Relaxed structures: PbO on GeH

In the stack, the two sheets are strained by up to about 3% to share a cell.

The stack (Ge24H24O22Pb22), relaxed in r2SCAN+rVV10:
92
Lattice="12.232 0 0 -3.8657 13.7826 0 0 0 23.1419" pbc="T T F"
H 0.002 0.002 7.004
H 4.077 0.002 7.004
H 8.155 0.002 7.003
H 2.095 3.448 7.002
H 6.169 3.448 7.004
H 10.248 3.449 7.002
H 0.108 6.895 7.004
H 4.186 6.894 7.003
H 8.261 6.894 7.005
H -1.88 10.339 7.005
H 2.198 10.34 7.005
H 6.276 10.34 7.005
Ge 0.004 0.006 8.543
Ge 4.079 0.005 8.544
Ge 8.161 0.008 8.542
Ge 2.096 3.451 8.541
Ge 6.171 3.45 8.543
Ge 10.253 3.453 8.54
Ge 0.113 6.898 8.543
Ge 4.188 6.896 8.542
Ge 8.263 6.896 8.545
Ge -1.878 10.342 8.545
Ge 2.204 10.344 8.544
Ge 6.278 10.342 8.544
Ge 2.049 1.141 9.272
Ge 6.127 1.138 9.271
Ge 10.207 1.142 9.267
Ge 0.07 4.586 9.266
Ge 4.142 4.586 9.272
Ge 8.22 4.582 9.27
Ge -1.92 8.029 9.273
Ge 2.162 8.031 9.271
Ge 6.234 8.031 9.274
Ge 0.17 11.476 9.274
Ge 4.25 11.479 9.272
Ge 8.324 11.477 9.274
H 2.054 1.149 10.813
H 6.13 1.145 10.811
H 10.208 1.148 10.806
H 0.072 4.593 10.805
H 4.148 4.594 10.812
H 8.224 4.59 10.81
H -1.916 8.037 10.814
H 2.163 8.038 10.811
H 6.239 8.039 10.815
H 0.173 11.483 10.815
H 4.251 11.485 10.812
H 8.329 11.485 10.816
Pb 10.702 0.794 13.717
Pb 7.014 2.053 13.712
Pb 3.322 3.3 13.709
Pb -0.367 4.556 13.719
Pb 8.181 5.814 13.711
Pb 4.492 7.061 13.707
Pb 0.802 8.316 13.71
Pb 9.35 9.569 13.708
Pb 5.666 10.819 13.708
Pb 1.977 12.074 13.707
Pb -1.712 13.323 13.709
O 0.312 0.169 14.942
O 6.426 0.171 14.92
O 2.738 1.422 14.921
O 8.854 1.423 14.941
O 5.167 2.676 14.939
O 11.283 2.675 14.925
O 1.481 3.929 14.94
O 7.597 3.931 14.922
O 3.909 5.181 14.92
O 10.022 5.183 14.942
O 0.222 6.436 14.921
O 6.336 6.436 14.938
O 2.649 7.688 14.939
O 8.766 7.69 14.922
O -1.039 8.943 14.94
O 5.078 8.941 14.919
O 1.391 10.195 14.919
O 7.507 10.194 14.941
O -2.297 11.447 14.922
O 3.82 11.447 14.939
O 0.132 12.699 14.938
O 6.247 12.698 14.922
Pb 4.582 0.797 16.149
Pb 5.751 4.556 16.149
Pb 2.065 5.809 16.149
Pb 6.922 8.315 16.15
Pb 3.234 9.568 16.148
Pb -0.453 10.821 16.15
Pb 4.403 13.326 16.15
Pb 0.896 2.05 16.151
Pb 9.439 3.303 16.151
Pb -1.623 7.063 16.15
Pb 8.092 12.073 16.151
